Relaxed structures from a DFT study of one H2O molecule on free-standing graphene with a six-atom hole (one ring) whose 6 rim atoms are replaced by O

They can include metastable forms, forms that only their symmetry keeps from distorting, and reference structures, such as a clean host or a free molecule. Many lattices were held, and may come from another functional. Learned potentials proposed many of the starting structures, and made any amorphous part.

A sheet (60 C, 2 H and 7 O atoms), relaxed in r2SCAN+rVV10:
69
Lattice="14.7365 0 0 -7.3683 12.7622 0 0 0 14" pbc="T T F"
O 2.446 1.414 6.139
O 12.291 1.414 6.138
O -4.922 11.348 6.141
O 4.923 11.348 6.139
C 3.645 0.703 6.155
C 6.127 0.707 6.165
C 8.61 0.707 6.164
C 11.092 0.703 6.154
C 4.889 1.403 6.161
C 7.369 1.421 6.165
C 9.848 1.402 6.16
O 0 2.82 6.168
C 2.434 2.806 6.155
C 4.901 2.829 6.16
C 7.369 2.829 6.165
C 9.836 2.829 6.16
C 12.303 2.806 6.154
C -1.216 3.509 6.162
C 1.217 3.509 6.163
C 3.661 3.534 6.159
C 6.128 3.538 6.164
C 8.609 3.538 6.164
C 11.076 3.534 6.159
C -1.23 4.935 6.165
C 1.23 4.935 6.165
C 3.677 4.952 6.163
C 6.134 4.967 6.165
C 8.602 4.967 6.165
C 11.06 4.952 6.163
C -2.45 5.659 6.164
C 0 5.658 6.167
C 2.451 5.659 6.164
C 4.915 5.671 6.165
C 7.368 5.687 6.167
C 9.822 5.671 6.165
C -2.453 7.091 6.165
C 0 7.075 6.166
C 2.454 7.091 6.165
C 4.918 7.103 6.165
C 7.368 7.104 6.168
C 9.819 7.103 6.165
C -3.692 7.81 6.164
C -1.234 7.795 6.165
C 1.234 7.795 6.165
C 3.692 7.81 6.164
C 6.139 7.827 6.167
C 8.598 7.827 6.167
C -3.707 9.229 6.16
C -1.24 9.224 6.164
C 1.241 9.224 6.164
C 3.708 9.228 6.16
C 6.152 9.253 6.164
C 8.585 9.253 6.165
C -2.467 9.933 6.161
C 0 9.933 6.165
C 2.467 9.933 6.16
O 7.369 9.942 6.171
C -4.934 9.956 6.156
C 4.935 9.956 6.156
C 0 11.341 6.165
C -2.479 11.36 6.161
C 2.48 11.36 6.16
C -3.723 12.059 6.155
C -1.241 12.055 6.165
C 1.242 12.055 6.164
C 3.724 12.059 6.155
H -0.007 0.767 7.265
H 7.363 12.01 7.264
O 14.727 0.007 7.862

A sheet (60 C, 2 H and 7 O atoms), relaxed in r2SCAN+rVV10:
69
Lattice="14.7365 0 0 -7.3683 12.7622 0 0 0 14" pbc="T T F"
C 3.634 0.707 6.179
C 6.115 0.711 6.186
C 8.599 0.711 6.185
C 11.081 0.707 6.176
O 2.434 1.417 6.165
C 4.878 1.406 6.183
C 7.357 1.424 6.185
C 9.836 1.406 6.181
O 12.28 1.417 6.16
O -0.011 2.823 6.192
C 2.423 2.81 6.178
C 4.89 2.833 6.182
C 7.357 2.833 6.184
C 9.824 2.833 6.181
C 12.292 2.809 6.177
C -1.228 3.512 6.186
C 1.206 3.513 6.186
C 3.65 3.537 6.181
C 6.117 3.542 6.184
C 8.597 3.541 6.184
C 11.065 3.537 6.181
C -1.241 4.939 6.188
C 1.219 4.939 6.187
C 3.665 4.956 6.184
C 6.123 4.97 6.185
C 8.591 4.97 6.185
C 11.049 4.956 6.185
C -2.462 5.663 6.187
C -0.011 5.662 6.189
C 2.44 5.663 6.186
C 4.904 5.675 6.185
C 7.357 5.69 6.187
C 9.81 5.675 6.186
C -2.464 7.095 6.187
C -0.011 7.079 6.188
C 2.442 7.095 6.186
C 4.906 7.107 6.185
C 7.357 7.107 6.189
C 9.808 7.106 6.187
C -3.703 7.813 6.186
C -1.245 7.799 6.187
C 1.223 7.799 6.186
C 3.681 7.813 6.184
C 6.127 7.831 6.187
C 8.587 7.83 6.188
C -3.718 9.232 6.183
C -1.251 9.228 6.186
C 1.229 9.228 6.185
C 3.696 9.232 6.181
C 6.14 9.257 6.186
C 8.574 9.256 6.187
C -2.478 9.936 6.184
C -0.011 9.937 6.186
C 2.456 9.937 6.182
O 7.357 9.946 6.194
C -4.945 9.96 6.18
C 4.923 9.96 6.177
C -0.011 11.345 6.187
O -4.934 11.352 6.165
C -2.49 11.363 6.184
C 2.468 11.363 6.182
O 4.911 11.352 6.162
C -3.735 12.062 6.179
C -1.253 12.059 6.186
C 1.23 12.058 6.185
C 3.712 12.062 6.176
H 0.025 0.761 7.24
H 7.358 12.002 7.246
O 14.724 0.003 7.84
